Relaxed crystal structures

Au4PbSb3 (Imm2), relaxed in r2SCAN:
{"group": "Imm2", "cell": {"a": 4.475, "b": 11.2, "c": 7.709}, "sites": [["Au", "4d", 0, 0.1256, 0], ["Au", "4d", 0, 0.373, 0.0238], ["Pb", "2a", 0, 0, 0.3446], ["Sb", "2b", 0, 0.5, 0.3439], ["Sb", "4d", 0, 0.2617, 0.6779]]}

BaAu4Sb2 (R-3m), relaxed in r2SCAN:
{"group": "R-3m", "cell": {"a": 4.74, "c": 26.683}, "sites": [["Ba", "3a", 0, 0, 0], ["Sb", "6c", 0, 0, 0.2471], ["Au", "6c", 0, 0, 0.4228], ["Au", "6c", 0, 0, 0.1445]]}

BaAg2Au2Sb2 (R-3m), relaxed in r2SCAN:
{"group": "R-3m", "cell": {"a": 4.778, "c": 26.087}, "sites": [["Ba", "3a", 0, 0, 0], ["Sb", "6c", 0, 0, 0.2505], ["Ag", "6c", 0, 0, 0.4379], ["Au", "6c", 0, 0, 0.1437]]}

Au2TlSb (P-6m2), relaxed in r2SCAN:
{"group": "P-6m2", "cell": {"a": 4.423, "c": 5.66}, "sites": [["Au", "2g", 0, 0, 0.2476], ["Sb", "1c", "1/3", "2/3", 0], ["Tl", "1f", "2/3", "1/3", 0.5]]}

Au2TlSb (Pmc21), no spin, relaxed in r2SCAN:
{"group": "Pmc2_1", "cell": {"a": 4.761, "b": 6.371, "c": 7.12}, "sites": [["Au", "2a", 0, 0.0014, 0], ["Sb", "2a", 0, 0.3208, 0.2393], ["Au", "2b", 0.5, 0.2218, 0.3916], ["Tl", "2b", 0.5, 0.7406, 0.3097]]}

Au3Tl2Sb2 (P2/m), relaxed in r2SCAN:
{"group": "P2/m", "cell": {"a": 6.553, "b": 4.781, "c": 6.263, "beta": 83.58}, "sites": [["Au", "1a", 0, 0, 0], ["Sb", "2m", 0.3599, 0, 0.1976], ["Au", "2n", 0.1702, 0.5, 0.1511], ["Tl", "2n", 0.7329, 0.5, 0.3573]]}

Au2PbSb (Pmc21), relaxed in PBEsol:
{"group": "Pmc2_1", "cell": {"a": 3.718, "b": 5.728, "c": 8.488}, "sites": [["Au", "2a", 0, -0.0968, 0], ["Sb", "2a", 0, 0.3963, 0.0768], ["Au", "2b", 0.5, 0.4037, 0.34], ["Pb", "2b", 0.5, 0.892, 0.2624]]}

Au3TlPbSb2 (R-3m), relaxed in r2SCAN:
{"group": "R-3m", "cell": {"a": 6.438, "c": 15.636}, "sites": [["Au", "9d", 0.5, 0, 0.5], ["Pb", "3b", 0, 0, 0.5], ["Tl", "3a", 0, 0, 0], ["Sb", "6c", 0, 0, 0.2894]]}

BaLaAu2Sb2 (P-6m2), relaxed in PBEsol:
{"group": "P-6m2", "cell": {"a": 4.65, "c": 9.004}, "sites": [["La", "1a", 0, 0, 0], ["Ba", "1b", 0, 0, 0.5], ["Au", "2h", "1/3", "2/3", 0.1853], ["Sb", "2i", "2/3", "1/3", 0.2477]]}

Au4TlPbSb2 (Pm), relaxed in r2SCAN:
{"group": "Pm", "cell": {"a": 6.281, "b": 4.788, "c": 6.922, "beta": 90.15}, "sites": [["Au", "1a", 0, 0, 0], ["Au", "1a", 0.0002, 0, 0.5205], ["Sb", "1a", 0.3234, 0, 0.2519], ["Sb", "1a", 0.6577, 0, 0.7495], ["Au", "1b", 0.2286, 0.5, 0.416], ["Au", "1b", 0.7442, 0.5, 0.9109], ["Tl", "1b", 0.7454, 0.5, 0.3369], ["Pb", "1b", 0.2328, 0.5, 0.8409]]}

Au4TlPbSb2 (Pm), relaxed in PBEsol:
{"group": "Pm", "cell": {"a": 6.234, "b": 4.755, "c": 6.561, "beta": 90.3}, "sites": [["Au", "1a", 0, 0, 0], ["Au", "1a", 0.022, 0, 0.5146], ["Sb", "1a", 0.3544, 0, 0.2373], ["Sb", "1a", 0.6569, 0, 0.7343], ["Au", "1b", 0.2524, 0.5, 0.4083], ["Au", "1b", 0.7473, 0.5, 0.91], ["Tl", "1b", 0.7652, 0.5, 0.35], ["Pb", "1b", 0.2431, 0.5, 0.8513]]}

BaThAu2Sb2 (P-6m2), relaxed in PBEsol:
{"group": "P-6m2", "cell": {"a": 4.64, "c": 8.966}, "sites": [["Th", "1a", 0, 0, 0], ["Ba", "1b", 0, 0, 0.5], ["Au", "2h", "1/3", "2/3", 0.164], ["Sb", "2i", "2/3", "1/3", 0.2504]]}

CaThAu2Sb2 (P-6m2), relaxed in r2SCAN:
{"group": "P-6m2", "cell": {"a": 4.619, "c": 8.729}, "sites": [["Th", "1a", 0, 0, 0], ["Ca", "1b", 0, 0, 0.5], ["Au", "2h", "1/3", "2/3", 0.1725], ["Sb", "2i", "2/3", "1/3", 0.2697]]}

LaAuSb (P-6m2), relaxed in r2SCAN:
{"group": "P-6m2", "cell": {"a": 4.643, "c": 8.79}, "sites": [["La", "1a", 0, 0, 0], ["La", "1b", 0, 0, 0.5], ["Au", "2h", "1/3", "2/3", 0.1828], ["Sb", "2i", "2/3", "1/3", 0.2704]]}

PdAu3Tl2Sb2 (Pm), relaxed in PBEsol:
{"group": "Pm", "cell": {"a": 6.843, "b": 4.514, "c": 5.829, "beta": 85.68}, "sites": [["Au", "1a", 0, 0, 0], ["Au", "1a", -0.0067, 0, 0.4991], ["Sb", "1a", 0.3493, 0, 0.2279], ["Sb", "1a", 0.6267, 0, 0.7663], ["Pd", "1b", 0.1425, 0.5, 0.2248], ["Au", "1b", 0.8532, 0.5, 0.7877], ["Tl", "1b", 0.7079, 0.5, 0.2887], ["Tl", "1b", 0.286, 0.5, 0.7127]]}

Au4HgPbSb2 (Pm), relaxed in r2SCAN:
{"group": "Pm", "cell": {"a": 5.929, "b": 4.701, "c": 7.136, "beta": 88.89}, "sites": [["Au", "1a", 0, 0, 0], ["Au", "1a", -0.0038, 0, 0.4808], ["Sb", "1a", 0.3601, 0, 0.2213], ["Sb", "1a", 0.6633, 0, 0.7352], ["Au", "1b", 0.2426, 0.5, 0.391], ["Au", "1b", 0.7296, 0.5, 0.9219], ["Hg", "1b", 0.7539, 0.5, 0.324], ["Pb", "1b", 0.231, 0.5, 0.8042]]}
